Relaxed structures from a DFT study of these cases:
- an O vacancy with added 2 F near the interface of amorphous Al2O3 on amorphous InGaZnO4
- an O vacancy near the interface of amorphous Al2O3 on amorphous InGaZnO4

They can include metastable forms and reference structures, such as a clean host or a free molecule. Learned potentials proposed many of the starting structures, and made any amorphous part.

A periodic cell (Al52F2Ga20In20O157Zn20), relaxed in r2SCAN:
271
Lattice="11 0 0 0 11 0 0 0 25.6374" pbc="T T T"
O 0.258 9.95 0.231
O 7.562 9.533 0.252
Ga 8.286 3.857 0.374
In 2.569 4.013 0.496
Zn 6.927 0.307 0.682
Zn 3.481 0.623 0.714
O 5.717 7.228 0.683
In 3.578 7.583 1.012
Ga 5.674 5.353 1.108
O 1.393 7.758 1.098
In 9.398 9.131 1.064
O 5.814 3.292 1.202
O 8.94 5.422 1.165
In 10.934 6.195 1.183
O 3.817 5.463 1.302
O 9.094 2.742 1.633
Zn 0.002 2.94 1.647
O 3.328 9.86 1.575
O 0.386 1.01 1.736
O 3.042 2.276 1.667
Zn 1.451 9.666 1.827
O 0.922 4.531 2.189
O 5.832 0.329 2.382
O 8.796 10.644 2.48
Ga 5.806 2.164 2.588
O 9.656 7.611 2.562
O 6.372 5.593 2.898
Zn 8.448 5.888 3.025
Ga 10.372 0.339 3.099
O 4.282 7.752 3.057
Ga 2.843 2.075 3.463
Zn 8.863 2.916 3.532
O 0.419 9.775 3.508
In 4.274 9.918 3.469
O 1.046 6.762 3.719
O 7.163 2.137 3.845
O 4.597 2.719 3.908
Zn 4.98 4.728 4.007
Ga 1.327 4.917 3.988
Ga 10.742 8.04 3.998
In 7.373 10.952 4.137
O 2.914 0.399 4.157
Zn 2.875 7.162 4.245
O 9.373 4.583 4.292
In 6.017 7.359 4.276
O 1.618 3.05 4.37
O 10.108 1.496 4.502
O 6.019 9.418 4.464
O 3.197 5.229 4.582
O 7.924 6.917 4.987
O 2.963 8.866 5.132
Zn 1.62 10.233 5.051
Ga 5.728 2.449 5.514
O 8.763 10.081 5.479
O 6.171 4.263 5.553
Zn 0.119 2.985 5.671
O 10.65 8.163 5.801
O 0.849 4.941 5.922
O 6.596 0.918 5.958
In 8.276 5.012 5.981
O 5.065 6.854 6.117
In 2.791 4.088 6.407
In 9.767 0.561 6.492
O 4.15 2.368 6.597
In 8.648 8.26 6.592
O 0.822 10.768 6.743
Zn 0.275 6.562 6.753
In 3.884 8.319 6.934
O 9.732 2.639 7.043
Zn 2.749 0.956 7.102
O 1.502 2.544 7.173
O 4.148 10.423 7.317
Zn 5.657 5.412 7.355
O 9.384 6.332 7.392
O 1.74 7.696 7.616
In 6.349 10.852 7.693
O 7.436 4.428 7.805
O 7.037 8.841 7.816
Ga 0.805 9.304 7.901
O 4.011 4.539 8.058
O 8.44 0.419 8.155
In 8.093 2.556 8.528
Ga 4.415 2.724 8.556
O 6.079 1.891 8.666
O 10.123 9.065 8.667
In 0.251 3.061 8.794
Zn 8.524 5.53 9.033
O 4.201 8.34 9.043
O 3.317 1.192 9.109
O 5.955 6.131 9.235
Ga 3.87 10.235 9.227
O 1.954 9.777 9.345
O 10.917 1.152 9.589
O 9.45 3.826 9.645
Zn 2.261 7.603 9.574
In 6.314 8.16 9.67
O 5.676 10.425 9.843
O 1.703 3.919 9.988
In 9.351 10.907 10.009
Zn 1.629 0.53 10.093
O 8.335 7.066 10.242
Ga 9.999 7.91 10.18
Ga 4.7 5.284 10.267
O 4.549 3.417 10.38
O 0.504 6.929 10.394
Zn 6.1 1.309 10.599
O 8.062 1.502 10.594
O 3.223 6.397 10.731
Ga 2.879 3.007 11.166
O 9.769 9.369 11.352
In 1.219 5.332 11.607
O 2.196 1.395 11.672
In 9.254 2.827 11.676
O 3.417 9.33 11.809
Ga 4.256 7.497 11.933
O 5.925 8.467 11.911
O 5.465 5.9 11.967
Zn 7.557 6.236 11.965
O 0.026 3.621 12.242
O 5.209 1.26 12.29
O 8.135 4.469 12.358
Zn 5.019 10.338 12.373
O 2.828 4.214 12.528
O 10.126 1.057 12.772
Ga 0.959 1.262 13.011
O 8.326 7.707 13.204
Ga 9.814 8.91 13.163
Ga 2.303 9.051 13.283
Zn 4.336 4.939 13.354
O 0.566 8.227 13.424
O 3.282 7.272 13.458
O 0.582 5.58 13.657
Ga 6.71 8.399 13.726
Ga 5.891 2.071 13.764
O 7.741 2.157 13.812
O 1.585 10.73 13.826
Al 0.129 3.934 14.03
Al 7.846 4 14.027
O 6.293 10.166 14.003
O 5.875 3.912 14.108
O 1.092 2.481 14.338
Al 0.651 6.949 14.683
O 9.52 9.874 14.68
In 9.317 1.012 14.77
O 9.515 3.716 14.797
O 7.544 5.497 14.989
O 3.17 9.19 15.043
O 5.714 7.541 15.103
O 4.131 5.609 15.326
Al 3.693 7.443 15.277
O 5.299 1.373 15.419
Al 2.005 10.423 15.538
Al 5.846 5.329 15.643
Al 6.221 10.857 15.621
O 2.014 6.718 15.731
O 10.219 7.184 15.666
O 3.098 3.314 15.94
Al 1.437 2.434 16.106
O 0.718 4.197 16.146
Al 2.493 4.988 16.101
Al 8.633 6.441 16.063
O 7.839 0.269 16.195
Al 9.86 8.909 16.201
O 0.611 9.572 16.248
O 8.132 8.167 16.34
O 2.314 0.917 16.352
O 10.579 1.811 16.43
Al 4.558 2.587 16.54
Al 9.867 3.517 16.636
O 5.561 9.692 16.734
O 5.737 3.899 16.808
Al 6.412 8.033 16.802
O 8.11 2.766 17.182
O 8.97 5.063 17.157
O 6.653 6.182 17.239
O 3.994 7.629 17.236
Al 7.294 4.275 17.576
Al 7.951 1.119 17.723
Al 4.26 9.264 17.831
O 2.782 10.116 17.793
O 2.568 5.165 17.879
Al 1.097 9.461 17.948
O 4.298 1.781 18.122
O 1.554 2.465 18.111
O 10.24 8.959 18.194
Al 2.644 0.946 18.253
Al 2.814 6.835 18.328
O 10.342 3.463 18.482
Al 1.173 4.255 18.611
O 1.412 7.859 18.565
O 6.478 8.258 18.6
O 6.587 0.481 18.663
O 9.34 0.845 18.72
Al 10.894 1.77 18.683
O 0.664 10.993 18.824
O 0.122 5.676 18.867
Al 7.183 6.654 19.053
Al 10.667 7.354 19.127
Al 9.448 4.983 19.163
O 8.923 6.78 19.153
O 7.466 4.688 19.29
Al 9.835 10.3 19.375
Al 5.355 1.493 19.524
F 8.253 9.623 19.499
O 4.603 9.381 19.588
Al 6.472 9.866 19.626
O 3.578 6.744 19.925
O 2.886 0.687 20.091
O 1.869 4.251 20.346
O 0.423 1.867 20.449
O 6.05 6.355 20.399
O 6.117 2.776 20.508
Al 5.024 7.801 20.614
Al 1.13 0.147 20.684
Al 6.185 4.6 20.833
O 5.439 0.355 20.885
O 9.703 4.694 20.923
O 10.902 7.428 20.902
O 2.026 9.543 20.923
Al 2.973 5.504 21.02
O 10.458 10.292 20.999
Al 3.747 10.292 21.054
F 7.971 0.276 21.174
O 6.567 8.906 21.191
Al 1.269 2.99 21.458
O 4.374 4.556 21.614
Al 10.986 5.756 21.738
Al 1.323 8.149 21.718
Al 6.676 1.593 21.911
O 4.058 8.494 21.929
O 1.795 6.391 22.036
Al 7.585 9.863 22.215
O 8.266 2.454 22.411
Al 8.845 4.251 22.436
O 7.171 4.898 22.351
O 0.987 0.425 22.512
O 2.641 2.497 22.535
O 0.413 4.021 22.617
Al 10.559 10.308 22.813
O 3.804 10.954 22.844
Al 4.132 3.371 22.92
O 9.016 9.205 23.002
O 9.765 6.004 23.053
O 6.82 0.123 23.207
O 5.611 2.436 23.15
Al 2.418 0.891 23.314
O 0.59 8.815 23.255
O 4.978 6.469 23.621
Al 4.152 7.976 23.579
Al 6.547 5.817 23.735
Al 9.265 7.545 23.73
Al 5.22 10.86 23.88
Al 8.758 1.872 23.997
O 10.005 0.622 24.206
O 7.559 7.238 24.173
O 9.337 3.662 24.308
Al 0.123 4.007 24.336
O 5.307 9.152 24.351
O 4.047 3.531 24.688
O 2.776 8.102 24.666
O 2.11 0.581 24.979
Al 5.701 2.704 25.039
Al 0.998 8.421 24.991
O 6.688 4.678 25.135
O 7.494 2.025 25.248
O 0.999 5.232 25.213
O 10.217 7.697 25.24
Al 6.558 8.271 25.23
O 5.146 0.895 25.323
O 0.602 2.643 25.35
Al 0.419 0.793 25.512

A periodic cell (Al52F2Ga20In20O157Zn20, charge +1, net moment 1 μB), relaxed in r2SCAN:
271
Lattice="11 0 0 0 11 0 0 0 25.6374" pbc="T T T"
O 7.534 9.497 0.239
O 0.243 9.921 0.234
Ga 8.291 3.829 0.365
In 2.569 3.978 0.499
Zn 6.923 0.283 0.671
Zn 3.469 0.588 0.714
O 5.677 7.208 0.674
Ga 5.666 5.327 1.097
In 3.546 7.539 1.07
O 1.363 7.739 1.133
In 9.377 9.103 1.052
O 5.784 3.264 1.19
O 8.938 5.4 1.156
In 10.93 6.165 1.191
O 3.811 5.418 1.332
O 9.096 2.719 1.628
Zn 0.004 2.908 1.648
O 3.305 9.84 1.6
O 0.383 0.977 1.739
O 3.021 2.238 1.671
Zn 1.426 9.653 1.839
O 0.915 4.498 2.203
O 5.816 0.306 2.376
O 8.77 10.632 2.454
Ga 5.783 2.143 2.578
O 9.629 7.595 2.56
O 6.363 5.577 2.887
Zn 8.435 5.866 3.01
Ga 10.341 0.322 3.087
O 4.262 7.727 3.084
Ga 2.822 2.055 3.469
Zn 8.845 2.906 3.521
O 0.386 9.761 3.515
In 4.25 9.902 3.487
O 1.012 6.737 3.734
O 7.143 2.129 3.83
O 4.577 2.708 3.9
Zn 4.951 4.717 3.978
Ga 1.304 4.893 3.998
Ga 10.716 8.024 3.996
In 7.344 10.936 4.108
O 2.905 0.392 4.192
O 9.361 4.568 4.289
Zn 2.84 7.142 4.258
In 6.004 7.339 4.274
O 1.613 3.029 4.403
O 10.093 1.487 4.491
O 5.995 9.401 4.48
O 3.175 5.214 4.59
O 7.909 6.894 4.981
Zn 1.588 10.225 5.043
O 2.923 8.85 5.131
O 8.737 10.061 5.446
Ga 5.705 2.444 5.496
O 6.142 4.258 5.544
Zn 0.11 2.975 5.693
O 10.632 8.155 5.807
O 6.576 0.914 5.935
O 0.83 4.925 5.934
In 8.26 4.992 5.972
O 5.047 6.837 6.115
In 9.741 0.547 6.448
In 2.776 4.083 6.412
O 4.129 2.365 6.598
In 8.625 8.237 6.562
O 0.8 10.77 6.743
Zn 0.247 6.546 6.751
In 3.856 8.297 6.916
Zn 2.727 0.949 7.088
O 9.725 2.623 7.053
O 1.494 2.558 7.232
Zn 5.64 5.386 7.328
O 4.126 10.402 7.299
O 9.359 6.311 7.399
O 1.717 7.68 7.614
In 6.327 10.816 7.638
O 7.417 4.396 7.793
O 7.027 8.817 7.787
Ga 0.787 9.29 7.88
O 8.421 0.398 8.111
O 3.992 4.531 8.088
In 8.066 2.522 8.503
O 6.053 1.861 8.646
Ga 4.394 2.701 8.552
O 10.114 9.054 8.678
In 0.201 3.056 8.821
Zn 8.487 5.503 9.032
O 4.177 8.307 9.027
O 3.312 1.166 9.109
O 5.963 6.115 9.215
Ga 3.851 10.207 9.202
O 1.937 9.773 9.332
O 10.895 1.158 9.644
Zn 2.257 7.618 9.566
In 6.303 8.146 9.635
O 9.378 3.769 9.693
O 5.669 10.36 9.796
In 9.351 10.854 9.938
Zn 1.624 0.535 10.072
O 1.595 3.902 10.118
Ga 4.69 5.27 10.22
O 8.329 7.055 10.242
Ga 9.993 7.898 10.191
O 4.517 3.41 10.386
O 0.515 6.946 10.413
Zn 6.071 1.213 10.529
O 8.022 1.396 10.569
O 3.217 6.381 10.727
Ga 2.876 3.015 11.202
O 9.767 9.368 11.353
In 1.304 5.424 11.642
O 2.174 1.404 11.671
In 9.109 2.714 11.714
O 3.417 9.304 11.779
O 5.476 5.883 11.937
Ga 4.275 7.474 11.925
O 5.936 8.45 11.935
Zn 7.555 6.264 11.959
O 5.197 1.196 12.217
O 10.819 3.742 12.337
O 8.261 4.54 12.402
Zn 5.021 10.291 12.361
O 2.818 4.221 12.577
O 10.155 1.075 12.766
Ga 0.981 1.192 13.025
O 8.343 7.726 13.222
Ga 9.818 8.935 13.163
Ga 2.319 9.034 13.263
Zn 4.396 4.894 13.362
O 3.285 7.273 13.444
O 0.568 8.239 13.417
Ga 5.949 2.024 13.631
O 0.507 5.602 13.628
O 7.814 2.154 13.675
Ga 6.733 8.416 13.744
O 1.604 10.696 13.833
O 5.935 3.842 13.943
Al 7.812 4.035 14.046
O 6.295 10.172 14.015
Al 0.093 3.99 14.196
O 1.034 2.489 14.279
Al 0.631 6.97 14.673
O 9.556 9.905 14.692
In 9.32 1.027 14.787
O 9.446 3.702 14.876
O 7.536 5.56 14.989
O 3.207 9.198 15.02
O 5.755 7.561 15.165
O 5.342 1.431 15.31
O 4.167 5.654 15.303
Al 3.687 7.469 15.277
Al 2.049 10.415 15.547
Al 6.198 10.902 15.618
Al 5.88 5.625 15.74
O 2.016 6.729 15.684
O 10.229 7.204 15.686
O 3.119 3.359 15.823
Al 1.462 2.471 16.048
O 0.727 4.231 16.014
Al 2.516 5.016 16.053
Al 8.637 6.481 16.095
O 7.811 0.331 16.201
Al 9.903 8.939 16.225
O 2.345 0.96 16.257
O 0.643 9.601 16.27
Al 4.654 2.725 16.373
O 8.175 8.233 16.363
O 10.594 1.832 16.456
Al 9.791 3.493 16.695
O 5.796 4.052 16.693
O 5.545 9.735 16.74
Al 6.481 8.156 16.863
O 8.956 5.084 17.184
O 3.974 7.648 17.244
O 8.08 2.778 17.265
O 6.708 6.3 17.288
Al 7.283 4.312 17.607
Al 7.878 1.119 17.781
O 2.552 5.168 17.829
O 2.826 10.191 17.752
O 4.422 1.924 17.916
Al 4.275 9.268 17.881
O 1.592 2.497 18.036
Al 1.134 9.523 17.974
Al 2.805 1.07 18.087
O 10.247 8.983 18.209
Al 2.801 6.83 18.319
O 10.377 3.475 18.479
Al 10.924 1.748 18.606
Al 1.185 4.267 18.628
O 1.45 7.913 18.553
O 6.468 8.341 18.646
O 6.514 0.462 18.698
O 9.329 0.83 18.705
O 0.138 5.712 18.822
O 0.675 0.013 18.862
Al 7.19 6.73 19.127
Al 9.469 5.033 19.175
O 8.948 6.829 19.224
Al 10.726 7.392 19.167
O 7.459 4.739 19.316
Al 9.774 10.283 19.388
Al 5.169 1.493 19.529
F 8.219 9.586 19.618
O 4.548 9.352 19.673
Al 6.423 9.912 19.749
O 3.354 0.902 19.855
O 3.531 6.705 19.92
O 1.873 4.24 20.338
O 0.494 1.876 20.399
O 6.007 6.381 20.421
O 6.064 2.765 20.487
Al 0.944 0.153 20.725
Al 4.912 7.778 20.705
Al 6.176 4.595 20.832
O 5.535 0.318 20.922
O 9.767 4.731 20.913
O 0.115 7.489 20.907
O 2.085 9.77 20.876
Al 2.973 5.47 21.047
O 10.398 10.282 21.019
Al 3.779 10.499 20.965
F 7.992 0.232 21.229
O 6.443 8.887 21.32
Al 1.267 2.999 21.468
O 4.38 4.538 21.621
Al 1.651 8.186 21.744
Al 0.042 5.821 21.767
Al 6.69 1.592 21.88
O 3.705 8.253 21.982
O 1.827 6.308 22.111
O 7.202 4.884 22.33
Al 7.57 9.827 22.282
O 8.284 2.446 22.385
Al 8.894 4.246 22.416
O 0.925 0.471 22.52
O 2.652 2.458 22.502
O 0.387 3.979 22.631
Al 10.563 10.249 22.848
O 3.802 10.946 22.791
Al 4.138 3.342 22.913
O 9.774 6.001 23.04
O 9.032 9.15 23.011
O 5.617 2.409 23.141
O 0.723 8.85 23.245
O 6.848 0.115 23.26
Al 2.397 0.862 23.307
O 5.003 6.417 23.619
Al 4.114 7.878 23.636
Al 6.57 5.771 23.73
Al 9.247 7.503 23.751
Al 5.218 10.839 23.856
Al 8.738 1.838 23.982
O 9.98 0.579 24.22
O 7.552 7.203 24.19
O 9.333 3.636 24.307
O 5.291 9.109 24.277
Al 0.121 3.963 24.35
O 4.037 3.495 24.679
O 2.779 8.034 24.742
O 2.102 0.527 24.966
Al 5.692 2.669 25.035
Al 1.003 8.4 25.001
O 6.691 4.649 25.137
O 7.484 2.005 25.247
O 0.992 5.191 25.227
O 10.233 7.677 25.223
Al 6.524 8.24 25.216
O 5.124 0.858 25.309
O 0.607 2.599 25.352
Al 0.407 0.758 25.512

A periodic cell (Al52F2Ga20In20O157Zn20, charge +2), relaxed in r2SCAN:
271
Lattice="11 0 0 0 11 0 0 0 25.6374" pbc="T T T"
O 0.247 9.912 0.239
Ga 8.28 3.818 0.339
O 7.535 9.488 0.254
In 2.576 3.974 0.5
Zn 6.906 0.266 0.679
Zn 3.469 0.58 0.714
O 5.681 7.198 0.686
Ga 5.665 5.316 1.109
In 3.549 7.532 1.079
O 1.367 7.731 1.139
In 9.381 9.101 1.06
O 5.787 3.261 1.197
O 8.941 5.378 1.16
In 10.938 6.158 1.187
O 3.812 5.412 1.346
O 9.111 2.769 1.648
O 3.315 9.83 1.607
O 0.371 0.97 1.739
O 3.024 2.23 1.675
Zn 0.031 2.898 1.651
Zn 1.435 9.644 1.841
O 0.915 4.501 2.205
O 5.824 0.309 2.393
O 8.777 10.631 2.466
Ga 5.792 2.145 2.59
O 9.635 7.578 2.559
O 6.367 5.565 2.905
Zn 8.436 5.863 3.016
Ga 10.353 0.307 3.105
O 4.274 7.714 3.098
Ga 2.833 2.048 3.474
Zn 8.86 2.887 3.547
O 0.396 9.748 3.519
In 4.263 9.897 3.493
O 1.028 6.732 3.747
O 7.148 2.138 3.85
O 4.585 2.712 3.914
Zn 4.953 4.715 3.994
Ga 1.309 4.887 4.003
Ga 10.72 8.011 3.998
In 7.354 10.931 4.123
O 2.915 0.385 4.198
O 9.369 4.567 4.276
Zn 2.851 7.137 4.27
In 6.016 7.335 4.295
O 1.612 3.025 4.389
O 10.097 1.48 4.5
O 6.009 9.392 4.481
O 3.182 5.21 4.607
O 7.921 6.888 4.999
Zn 1.6 10.212 5.049
O 2.943 8.842 5.14
Ga 5.705 2.43 5.512
O 8.75 10.065 5.466
O 6.151 4.254 5.581
Zn 0.126 2.948 5.69
O 10.634 8.14 5.808
O 6.566 0.895 5.94
O 0.832 4.916 5.942
In 8.309 4.992 5.98
O 5.053 6.824 6.137
In 2.777 4.08 6.431
In 9.747 0.547 6.482
O 4.132 2.364 6.612
In 8.637 8.247 6.586
O 0.806 10.761 6.741
Zn 0.27 6.546 6.758
In 3.861 8.289 6.941
O 9.709 2.64 7.039
Zn 2.732 0.931 7.096
O 1.496 2.536 7.207
Zn 5.672 5.376 7.332
O 4.129 10.387 7.322
O 9.379 6.306 7.405
O 1.725 7.683 7.618
In 6.332 10.812 7.658
O 7.431 4.424 7.801
O 7.017 8.804 7.791
Ga 0.782 9.292 7.889
O 8.419 0.401 8.138
O 4.017 4.532 8.092
In 8.078 2.53 8.529
O 6.067 1.867 8.648
Ga 4.399 2.685 8.564
O 10.098 9.055 8.656
In 0.217 3.057 8.804
Zn 8.52 5.515 9.04
O 3.31 1.152 9.108
O 4.174 8.3 9.058
O 5.934 6.109 9.208
Ga 3.852 10.203 9.233
O 1.928 9.757 9.344
O 10.906 1.141 9.577
Zn 2.227 7.613 9.582
O 9.409 3.811 9.663
In 6.309 8.149 9.654
O 5.681 10.366 9.804
O 1.655 3.926 10.018
In 9.344 10.893 9.987
Zn 1.618 0.522 10.078
Ga 4.625 5.258 10.18
O 8.306 7.061 10.234
Ga 9.972 7.913 10.176
O 4.51 3.397 10.382
O 0.475 6.927 10.379
Zn 6.101 1.232 10.544
O 8.049 1.479 10.578
O 3.177 6.376 10.721
Ga 2.852 3.013 11.171
O 9.746 9.369 11.346
In 1.166 5.345 11.606
O 2.16 1.41 11.658
In 9.187 2.785 11.729
O 3.415 9.314 11.759
O 5.436 5.861 11.911
Ga 4.244 7.471 11.909
O 5.926 8.419 11.927
Zn 7.548 6.267 11.967
O 5.201 1.19 12.21
O 10.949 3.651 12.273
O 8.174 4.528 12.382
Zn 5.015 10.287 12.371
O 2.819 4.243 12.536
O 10.109 1.03 12.767
Ga 0.931 1.242 12.994
O 8.336 7.729 13.218
Ga 9.815 8.949 13.165
Ga 2.306 9.059 13.247
Zn 4.38 4.902 13.35
O 3.288 7.301 13.446
O 0.564 8.25 13.401
Ga 5.938 2.025 13.628
O 0.548 5.603 13.637
O 7.791 2.166 13.715
Ga 6.726 8.413 13.748
O 1.583 10.726 13.793
O 5.898 3.849 13.939
Al 7.796 4.033 14.039
O 6.281 10.167 14.01
Al 0.09 3.971 14.088
O 1.041 2.482 14.302
Al 0.645 6.977 14.657
O 9.536 9.9 14.698
In 9.302 1.025 14.788
O 9.459 3.729 14.835
O 7.518 5.557 14.989
O 3.185 9.223 15.011
O 5.748 7.566 15.169
O 5.322 1.431 15.302
O 4.151 5.664 15.288
Al 3.676 7.489 15.275
Al 2.017 10.447 15.503
Al 6.186 10.907 15.614
Al 5.861 5.636 15.744
O 2.011 6.751 15.701
O 10.237 7.215 15.664
O 3.107 3.371 15.823
O 0.707 4.226 16.047
Al 2.49 5.025 16.048
Al 1.455 2.475 16.054
Al 8.652 6.481 16.053
O 7.798 0.333 16.202
Al 9.899 8.94 16.22
O 2.347 0.961 16.261
O 0.636 9.622 16.264
Al 4.645 2.733 16.362
O 8.172 8.217 16.362
O 10.588 1.835 16.456
Al 9.833 3.53 16.657
O 5.794 4.054 16.679
O 5.545 9.74 16.744
Al 6.478 8.156 16.865
O 8.094 2.797 17.242
O 8.966 5.109 17.174
O 3.971 7.667 17.241
O 6.681 6.298 17.301
Al 7.29 4.325 17.584
Al 7.877 1.142 17.77
O 2.546 5.177 17.828
O 2.825 10.207 17.791
O 4.428 1.937 17.911
Al 4.272 9.284 17.883
O 1.59 2.489 18.043
Al 1.138 9.536 17.961
Al 2.816 1.08 18.082
O 10.236 8.98 18.197
Al 2.796 6.842 18.304
O 10.379 3.489 18.474
Al 10.914 1.754 18.597
Al 1.187 4.261 18.614
O 1.442 7.923 18.553
O 6.518 0.476 18.701
O 9.319 0.844 18.708
O 6.472 8.346 18.652
O 0.645 0.002 18.87
O 0.141 5.716 18.858
Al 7.183 6.729 19.118
Al 10.72 7.406 19.149
Al 9.46 5.025 19.173
O 8.95 6.83 19.242
O 7.465 4.742 19.304
Al 9.78 10.293 19.375
Al 5.177 1.509 19.521
F 8.225 9.592 19.623
O 4.555 9.365 19.68
Al 6.432 9.919 19.745
O 3.361 0.928 19.858
O 3.533 6.713 19.907
O 1.877 4.235 20.329
O 0.487 1.873 20.402
O 6.008 6.385 20.424
O 6.066 2.778 20.491
Al 0.938 0.149 20.724
Al 4.913 7.788 20.699
Al 6.18 4.601 20.827
O 5.543 0.335 20.927
O 9.754 4.727 20.917
O 0.124 7.486 20.903
O 2.1 9.782 20.884
Al 2.98 5.467 21.022
O 10.401 10.258 21.017
Al 3.789 10.53 20.955
F 8.001 0.236 21.237
O 6.44 8.897 21.325
Al 1.276 2.993 21.461
O 4.379 4.547 21.629
Al 0.037 5.797 21.77
Al 1.681 8.201 21.75
Al 6.688 1.596 21.874
O 3.697 8.222 21.99
O 1.815 6.31 22.078
O 7.198 4.884 22.333
Al 7.576 9.83 22.281
O 8.279 2.444 22.387
Al 8.882 4.234 22.42
O 0.92 0.465 22.523
O 2.653 2.452 22.506
O 0.397 3.984 22.624
Al 10.563 10.239 22.847
O 3.808 10.94 22.791
Al 4.138 3.339 22.913
O 9.773 6.001 23.037
O 9.034 9.143 23.015
O 5.618 2.403 23.147
O 0.728 8.841 23.245
O 6.863 0.117 23.273
Al 2.398 0.852 23.306
Al 4.118 7.879 23.646
Al 6.572 5.767 23.735
O 5.002 6.412 23.653
Al 9.247 7.5 23.756
Al 5.226 10.838 23.854
Al 8.728 1.815 23.976
O 9.977 0.567 24.223
O 7.555 7.194 24.201
O 9.336 3.628 24.301
Al 0.126 3.95 24.345
O 5.295 9.108 24.284
O 4.039 3.491 24.682
O 2.78 8.027 24.749
O 2.104 0.516 24.967
Al 5.689 2.663 25.039
Al 1.007 8.394 25.003
O 6.691 4.644 25.141
O 0.996 5.179 25.224
O 10.235 7.667 25.229
Al 6.526 8.234 25.223
O 5.131 0.852 25.316
O 7.495 2.008 25.264
O 0.605 2.588 25.352
Al 0.407 0.747 25.509
